Relaxed surfaces of ScTaTiOs4Al (P4/mmm)

Miller indices refer to the conventional cell with roughly a = 4.4 Å, c = 6.2 Å. A slab's termination, or an adsorbate's site, needn't be the most stable one. Unless it was free, the lattice is the bulk crystal's, which may come from another functional.

A (100) slab (3 Al, 12 Os, 3 Sc, 3 Ta and 3 Ti atoms), relaxed in PBEsol with the first 8 atoms held:
24
Lattice="4.3866 0 0 0 6.1812 0 0 0 25.8666" pbc="T T F"
Sc 0 0 11.837
Os 2.193 1.586 11.837
Ti 0 3.091 11.837
Os 2.193 4.595 11.837
Ta 2.193 0 14.03
Os 0 1.586 14.03
Al 2.193 3.091 14.03
Os 0 4.595 14.03
Sc 0 0 7.193
Os 2.193 1.628 7.573
Os 2.193 4.553 7.573
Ti 0 3.091 7.658
Ta 2.193 0 9.576
Os 0 1.557 9.662
Al 2.193 3.091 9.711
Os 0 4.624 9.662
Sc 0 0 16.231
Os 2.193 1.564 16.232
Ti 0 3.091 16.216
Os 2.193 4.617 16.232
Os 0 1.66 18.331
Os 0 4.521 18.331
Ta 2.193 0 18.402
Al 2.193 3.091 18.48

A (112) slab (5 Al, 20 Os, 5 Sc, 5 Ta and 5 Ti atoms), relaxed in PBEsol:
40
Lattice="6.2037 0 0 0 8.7575 0 0 0 23.7152" pbc="T T F"
Sc 0 4.306 7.17
Al 0 0.079 7.411
Os 1.588 2.176 7.541
Os 4.616 2.176 7.541
Ta 3.102 4.494 7.59
Os 1.413 6.594 7.616
Os 4.79 6.594 7.616
Ti 3.102 8.634 7.587
Ta 0 2.173 9.596
Sc 3.102 2.163 9.667
Os 1.541 4.382 9.676
Os 4.662 4.382 9.676
Ti 0 6.508 9.695
Al 3.102 6.532 9.702
Os 1.557 8.686 9.664
Os 4.647 8.686 9.664
Os 1.549 6.497 11.842
Os 4.654 6.497 11.842
Os 1.549 2.197 11.873
Os 4.654 2.197 11.873
Al 0 4.347 11.858
Ti 3.102 4.347 11.858
Sc 0 8.726 11.858
Ta 3.102 8.726 11.858
Ti 0 2.186 14.021
Al 3.102 2.162 14.013
Os 1.541 4.312 14.039
Os 4.662 4.312 14.039
Sc 3.102 6.531 14.048
Os 1.557 0.008 14.051
Os 4.647 0.008 14.051
Ta 0 6.521 14.119
Ti 3.102 0.06 16.129
Os 1.413 2.1 16.1
Os 4.79 2.1 16.1
Ta 3.102 4.2 16.126
Os 1.588 6.518 16.174
Os 4.616 6.518 16.174
Al 0 8.616 16.304
Sc 0 4.388 16.546

A (111) slab (8 Al, 32 Os, 8 Sc, 8 Ta and 8 Ti atoms), relaxed in PBEsol:
64
Lattice="6.2037 0 0 0 13.8317 0 0 0 25.9894" pbc="T T F"
Al 3.102 2.705 7.615
Ti 0 2.416 7.676
Os 1.674 0.695 8.3
Os 4.53 0.695 8.3
Sc 0 5.748 8.54
Os 1.807 7.878 8.488
Os 4.396 7.878 8.488
Sc 3.102 12.164 8.503
Ta 3.102 5.587 8.885
Ta 0 12.507 8.853
Os 1.522 3.514 9.458
Os 4.682 3.514 9.458
Os 1.451 10.24 9.489
Os 4.752 10.24 9.489
Al 0 1.382 10.268
Ti 3.102 1.352 10.264
Ti 0 8.233 10.356
Al 3.102 8.315 10.528
Os 1.548 6.23 10.914
Os 4.656 6.23 10.914
Os 1.56 13.119 10.864
Os 4.644 13.119 10.864
Ta 3.102 11.036 11.468
Sc 3.102 4.111 11.616
Ta 0 4.165 11.568
Sc 0 11.026 11.587
Os 1.542 2.025 12.297
Os 4.662 2.025 12.297
Os 1.523 8.94 12.389
Os 4.681 8.94 12.389
Ti 0 13.813 12.945
Al 3.102 13.822 12.948
Al 0 6.885 13.041
Ti 3.102 6.894 13.044
Os 1.579 11.768 13.6
Os 4.625 11.768 13.6
Os 1.56 4.851 13.693
Os 4.643 4.851 13.693
Ta 3.102 2.711 14.421
Sc 0 2.764 14.373
Sc 3.102 9.681 14.402
Ta 0 9.671 14.522
Os 1.554 0.646 15.075
Os 4.649 0.646 15.075
Os 1.542 7.588 15.125
Os 4.661 7.588 15.125
Al 0 12.392 15.462
Ti 3.102 12.474 15.634
Ti 0 5.524 15.725
Al 3.102 5.494 15.721
Os 1.58 3.361 16.531
Os 4.623 3.361 16.531
Os 1.651 10.467 16.5
Os 4.553 10.467 16.5
Ta 0 1.288 17.105
Ta 3.102 8.201 17.137
Sc 3.102 1.127 17.449
Sc 0 8.544 17.486
Os 1.294 12.83 17.501
Os 4.909 12.83 17.501
Os 1.428 6.181 17.689
Os 4.776 6.181 17.689
Ti 3.102 4.46 18.314
Al 0 4.171 18.375

A (001) slab (3 Al, 12 Os, 3 Sc, 3 Ta and 3 Ti atoms), relaxed in PBEsol with the first 12 atoms held:
24
Lattice="4.3866 0 0 0 4.3866 0 0 0 31.9392" pbc="T T F"
Os 2.193 0 12.127
Os 0 2.193 12.127
Ti 0 0 13.631
Al 2.193 2.193 13.631
Os 2.193 0 15.136
Os 0 2.193 15.136
Sc 0 0 16.722
Ta 2.193 2.193 16.722
Os 2.193 0 18.308
Os 0 2.193 18.308
Ti 0 0 19.812
Al 2.193 2.193 19.812
Ti 0 0 7.524
Al 2.193 2.193 7.53
Os 2.193 0 8.894
Os 0 2.193 8.894
Sc 0 0 10.569
Ta 2.193 2.193 10.592
Os 2.193 0 21.278
Os 0 2.193 21.278
Sc 0 0 22.904
Ta 2.193 2.193 22.925
Os 2.193 0 24.314
Os 0 2.193 24.314

A (113) slab (12 Al, 48 Os, 12 Sc, 12 Ta and 12 Ti atoms), relaxed in PBEsol:
96
Lattice="6.2037 0 0 0 22.3427 0 0 0 25.1976" pbc="T T F"
Sc 0 22.25 7.352
Ta 3.102 0.43 7.591
Os 1.331 2.166 7.994
Os 4.873 2.166 7.994
Al 0 4.492 8.129
Ti 3.102 4.229 8.284
Os 1.831 13.019 8.332
Os 4.373 13.019 8.332
Al 3.102 15.409 8.379
Ti 0 15.141 8.498
Os 1.581 6.494 8.689
Os 4.622 6.494 8.689
Sc 0 8.801 8.802
Os 1.506 17.425 8.828
Os 4.698 17.425 8.828
Sc 3.102 19.66 8.832
Ta 3.102 8.702 9.198
Ta 0 19.658 9.262
Os 1.561 21.867 9.516
Os 4.642 21.867 9.516
Os 1.644 10.869 9.641
Os 4.56 10.869 9.641
Al 3.102 1.704 10.044
Ti 0 1.612 10.056
Al 0 12.825 10.249
Os 1.555 3.835 10.317
Os 4.648 3.835 10.317
Ti 3.102 12.887 10.402
Os 1.541 14.935 10.561
Os 4.663 14.935 10.561
Ta 0 6.075 10.675
Sc 3.102 6.059 10.757
Ta 3.102 17.159 10.846
Sc 0 17.133 10.947
Os 1.534 8.234 11.253
Os 4.669 8.234 11.253
Os 1.57 19.34 11.312
Os 4.634 19.34 11.312
Ti 0 10.272 11.718
Ti 3.102 21.427 11.687
Al 0 21.459 11.72
Al 3.102 10.284 11.823
Os 1.556 1.221 12.095
Os 4.648 1.221 12.095
Os 1.536 12.376 12.326
Os 4.668 12.376 12.326
Sc 0 3.41 12.44
Ta 3.102 3.44 12.47
Ta 0 14.571 12.728
Sc 3.102 14.602 12.757
Os 1.566 5.636 12.872
Os 4.638 5.636 12.872
Os 1.546 16.791 13.102
Os 4.658 16.791 13.102
Al 0 7.727 13.375
Ti 3.102 7.739 13.48
Ti 0 18.927 13.511
Al 3.102 18.895 13.477
Os 1.568 9.778 13.944
Os 4.636 9.778 13.944
Os 1.532 21.014 13.886
Os 4.672 21.014 13.886
Sc 3.102 0.879 14.251
Ta 0 0.853 14.352
Sc 0 11.953 14.441
Ta 3.102 11.936 14.522
Os 1.561 3.077 14.637
Os 4.642 3.077 14.637
Ti 0 5.124 14.796
Al 3.102 5.186 14.949
Os 1.546 14.177 14.88
Os 4.657 14.177 14.88
Ti 3.102 16.399 15.142
Al 0 16.308 15.154
Os 1.458 7.143 15.557
Os 4.746 7.143 15.557
Os 1.541 18.487 15.682
Os 4.663 18.487 15.682
Ta 3.102 20.696 15.936
Ta 0 9.309 16
Os 1.596 0.587 16.37
Os 4.608 0.587 16.37
Sc 3.102 9.211 16.395
Sc 0 20.694 16.366
Os 1.52 11.518 16.508
Os 4.683 11.518 16.508
Ti 3.102 2.871 16.7
Al 0 2.602 16.819
Os 1.271 4.993 16.866
Os 4.933 4.993 16.866
Ti 0 13.782 16.914
Al 3.102 13.519 17.069
Os 1.771 15.845 17.203
Os 4.432 15.845 17.203
Ta 0 17.582 17.607
Sc 3.102 18.104 17.845

A (211) slab (6 Al, 24 Os, 6 Sc, 6 Ta and 6 Ti atoms), relaxed in PBEsol with the first 18 atoms held:
48
Lattice="7.5796 0 0 -2.5021 8.3924 0 0 0 26.0944" pbc="T T F"
Os 1.293 2.657 11.19
Os -0.024 6.893 11.165
Ta 6.31 1.914 11.645
Ti 5.059 6.111 11.645
Os 3.747 1.172 12.1
Os 2.563 5.328 12.125
Al 1.251 0.39 12.58
Sc 0 4.586 12.58
Os 5.017 3.843 13.035
Os 3.832 7.999 13.06
Ti 2.52 3.061 13.515
Ta 1.269 7.257 13.515
Os 0.024 2.278 13.994
Os -1.293 6.515 13.97
Sc 5.041 1.536 14.45
Al 3.79 5.732 14.45
Os 2.478 0.794 14.905
Os 1.293 4.95 14.929
Os 1.613 0.389 7.776
Ta 4.003 7.964 8.011
Ti 4.846 3.825 8.124
Os 1.279 7.389 8.435
Os 2.585 2.878 8.535
Sc 0.006 2.364 8.672
Al -1.186 6.413 8.818
Os 5.084 1.512 9.222
Os 3.84 5.741 9.3
Ta 1.303 4.984 9.649
Ti 2.526 0.789 9.931
Os 6.29 4.214 10.186
Os -2.476 8.382 10.227
Sc 2.531 7.632 10.716
Al 3.793 3.444 10.768
Ta 6.296 4.226 15.42
Ti 5.064 8.366 15.366
Os 3.767 3.456 15.9
Os 2.495 7.617 15.89
Al 1.255 2.679 16.072
Sc -0.059 6.864 16.593
Os 4.946 6.079 16.778
Os 6.301 1.914 16.867
Ti 2.528 5.315 17.145
Ta 3.795 1.206 17.21
Os 1.053 0.687 17.567
Os 0.1 4.296 17.585
Al 3.86 7.977 18.013
Os 2.127 2.895 18.319
Sc 5.02 3.889 18.377

A (312) slab (9 Al, 36 Os, 9 Sc, 9 Ta and 9 Ti atoms), relaxed in PBEsol:
72
Lattice="8.7575 0 0 -0.0317 10.7321 0 0 0 25.0578" pbc="T T F"
Sc 4.258 7.076 7.307
Al 0.012 7.002 7.505
Ti 4.528 1.736 7.635
Ta 8.648 1.657 7.609
Os 0.042 4.415 7.636
Os 8.593 9.627 7.745
Os 4.582 9.803 7.671
Os 4.3 4.363 7.758
Sc 2.199 10.71 8.508
Os 2.196 2.695 8.622
Os 6.588 8.085 8.613
Os 6.566 2.697 8.742
Ta 6.571 5.424 8.666
Os 2.095 8.023 8.734
Al 6.598 0.055 8.818
Ti 2.155 5.42 8.796
Os 0.003 0.892 9.999
Os 4.417 0.944 9.982
Sc 0.007 3.602 10.013
Os 0.007 6.297 10.032
Os 4.341 6.267 9.99
Ta 4.331 8.921 9.963
Al 4.379 3.595 10.095
Ti 0.008 8.959 10.059
Ta 2.208 1.803 11.202
Sc 6.547 7.188 11.24
Os 2.158 9.857 11.242
Ti 6.581 1.816 11.287
Os 2.218 4.519 11.27
Os 6.542 4.483 11.254
Al 2.188 7.185 11.272
Os 6.572 9.89 11.282
Al 0.016 0.013 12.529
Sc 4.395 0.013 12.529
Os 4.419 2.713 12.515
Os 8.742 2.666 12.527
Ta 0 5.379 12.529
Ti 4.379 5.379 12.529
Os 4.338 8.045 12.543
Os 0.016 8.092 12.53
Os 2.185 0.868 13.776
Os 6.599 0.901 13.815
Sc 2.21 3.57 13.818
Al 6.57 3.573 13.786
Os 6.54 6.239 13.788
Os 2.215 6.275 13.804
Ti 2.177 8.942 13.771
Ta 6.55 8.955 13.856
Ti 8.75 1.799 14.999
Os -0.007 4.461 15.026
Sc -0.007 7.156 15.045
Al 4.379 7.163 14.963
Ta 4.426 1.837 15.095
Os 4.416 4.491 15.068
Os 4.341 9.815 15.076
Os -0.003 9.866 15.059
Al 2.16 10.703 16.24
Os 6.663 2.735 16.324
Ti 6.602 5.338 16.261
Os 2.191 8.061 16.316
Os 2.169 2.673 16.444
Ta 2.186 5.334 16.392
Os 6.562 8.063 16.436
Sc 6.558 0.048 16.549
Os 0.165 1.131 17.312
Os 4.457 6.395 17.3
Os 4.175 0.955 17.387
Os 8.715 6.343 17.422
Ti 4.229 9.022 17.423
Ta 0.109 9.101 17.448
Al -0.012 3.756 17.553
Sc 4.5 3.683 17.751

A (210) slab (6 Al, 24 Os, 6 Sc, 6 Ta and 6 Ti atoms), relaxed in PBEsol with the first 16 atoms held:
48
Lattice="6.1812 0 0 0 9.8088 0 0 0 25.6897" pbc="T T F"
Ta 0 0.981 11.374
Al 3.091 0.981 11.374
Os 1.586 5.885 11.374
Os 4.595 5.885 11.374
Sc 0 3.924 12.354
Ti 3.091 3.924 12.354
Os 1.586 8.828 12.354
Os 4.595 8.828 12.354
Os 1.586 1.962 13.335
Os 4.595 1.962 13.335
Ta 0 6.866 13.335
Al 3.091 6.866 13.335
Sc 0 0 14.316
Ti 3.091 0 14.316
Os 1.586 4.904 14.316
Os 4.595 4.904 14.316
Ta 0 8.538 7.597
Al 3.091 8.798 7.578
Os 1.76 4.167 7.689
Os 4.421 4.167 7.689
Sc 0 2.032 8.12
Os 1.685 6.83 8.436
Os 4.496 6.83 8.436
Ti 3.091 2.023 8.53
Os 1.538 0.02 9.327
Os 4.643 0.02 9.327
Ta 0 4.892 9.361
Al 3.091 4.869 9.637
Os 1.552 2.894 10.359
Os 4.629 2.894 10.359
Sc 0 7.83 10.42
Ti 3.091 7.885 10.409
Al 3.091 2.915 15.263
Ta 0 2.95 15.331
Os 1.565 7.875 15.301
Os 4.617 7.875 15.301
Ti 3.091 5.902 16.118
Sc 0 5.853 16.326
Os 1.538 0.978 16.356
Os 4.643 0.978 16.356
Os 1.624 3.959 17.24
Os 4.558 3.959 17.24
Ta 0 8.685 17.334
Al 3.091 8.914 17.263
Ti 3.091 2.121 17.979
Os 1.772 6.812 18.008
Os 4.409 6.812 18.008
Sc 0 2.207 18.334

A (102) slab (5 Al, 20 Os, 5 Sc, 5 Ta and 5 Ti atoms), relaxed in PBEsol with the first 16 atoms held:
40
Lattice="4.3866 0 0 0 10.7321 0 0 0 26.3361" pbc="T T F"
Os 2.193 6.207 11.24
Os 2.193 0.888 11.306
Al 2.193 3.547 11.273
Ta 2.193 8.913 11.273
Ti 0 1.754 12.536
Os 0 4.414 12.503
Sc 0 7.12 12.536
Os 0 9.827 12.57
Os 2.193 2.621 13.766
Ta 2.193 5.327 13.8
Os 2.193 8.034 13.833
Al 2.193 10.693 13.8
Os 0 0.828 15.03
Sc 0 3.534 15.063
Os 0 6.241 15.096
Ti 0 8.9 15.063
Sc 0 3.46 7.302
Os 0 0.815 7.658
Ti 0 8.728 7.652
Os 0 6.101 7.768
Os 2.193 4.512 8.71
Al 2.193 7.135 8.722
Os 2.193 9.744 8.669
Ta 2.193 1.814 8.765
Os 0 2.701 10.017
Ti 0 5.29 10.03
Os 0 8.001 10.002
Sc 0 10.719 10.019
Al 2.193 7.106 16.248
Ta 2.193 1.752 16.327
Os 2.193 4.463 16.308
Os 2.193 9.752 16.311
Ti 0 5.268 17.612
Os 0 7.949 17.596
Os 0 2.677 17.655
Sc 0 10.693 17.686
Os 2.193 6.252 18.591
Os 2.193 0.935 18.685
Ta 2.193 8.879 18.676
Al 2.193 3.629 18.781

A (201) slab (10 Al, 40 Os, 10 Sc, 10 Ta and 10 Ti atoms), relaxed in PBEsol:
80
Lattice="8.7733 0 0 0 13.1177 0 0 0 25.2352" pbc="T T F"
Sc 8.743 13.105 7.406
Ta 2.198 6.952 7.666
Os 2.091 1.481 8.184
Os 6.667 1.546 8.228
Os 0.075 8.348 8.221
Os 4.306 8.32 8.229
Al 2.186 9.702 8.424
Al 6.581 9.573 8.499
Ti 0.131 2.842 8.621
Ti 4.303 2.82 8.668
Os 2.209 4.456 8.927
Os 8.767 10.913 8.999
Os 6.601 4.065 9.117
Os 4.378 10.834 9.099
Sc 4.511 5.821 9.273
Sc 8.651 5.838 9.278
Ta 2.214 12.373 9.474
Ta 6.551 12.353 9.485
Os 4.385 0.706 10.015
Os 6.58 7.364 9.998
Os 0.003 0.726 10.075
Os 2.191 7.348 10.082
Al 2.184 2.175 10.617
Ti 4.392 8.728 10.636
Ti 8.77 8.732 10.629
Al 6.586 2.108 10.686
Os 4.374 3.593 11.047
Os 0.011 3.609 11.064
Os 2.194 10.163 11.131
Os 6.582 10.177 11.121
Ta 2.194 5.113 11.481
Ta 6.577 5.123 11.505
Sc 0.001 11.634 11.597
Sc 4.384 11.632 11.62
Os 0.013 6.578 12.033
Os 4.374 6.564 12.037
Os 2.191 0.01 12.089
Os 6.583 13.114 12.109
Ti 4.385 1.444 12.607
Ti 8.772 1.447 12.628
Al 6.58 7.979 12.552
Al 2.193 8.03 12.683
Os 2.196 2.895 13.126
Os 6.577 2.881 13.146
Os 4.399 9.432 13.202
Os 8.761 9.445 13.198
Sc 4.387 4.375 13.638
Sc 8.771 4.377 13.615
Ta 2.19 10.886 13.73
Ta 6.58 10.896 13.754
Os 2.195 5.832 14.114
Os 6.58 5.846 14.105
Os 4.398 12.401 14.171
Os 8.761 12.416 14.188
Al 2.199 0.783 14.549
Al 6.571 0.716 14.619
Ti 0.006 7.281 14.599
Ti 4.384 7.277 14.606
Os 4.389 2.165 15.16
Os 8.771 2.186 15.22
Os 2.193 8.645 15.238
Os 6.578 8.661 15.153
Ta 6.6 3.636 15.761
Ta 2.164 3.656 15.75
Sc 0.124 10.188 15.962
Sc 4.264 10.172 15.957
Os 8.764 5.175 16.136
Os 2.214 11.945 16.119
Os 4.381 5.097 16.236
Os 6.595 11.553 16.309
Ti 4.517 0.05 16.614
Ti 8.69 0.071 16.567
Al 2.194 6.436 16.736
Al 6.572 6.307 16.811
Os 2.28 1.346 17.007
Os 4.462 7.661 17.014
Os 8.693 7.689 17.006
Os 6.478 1.41 17.052
Ta 6.585 9.057 17.569
Sc 4.357 2.904 17.829
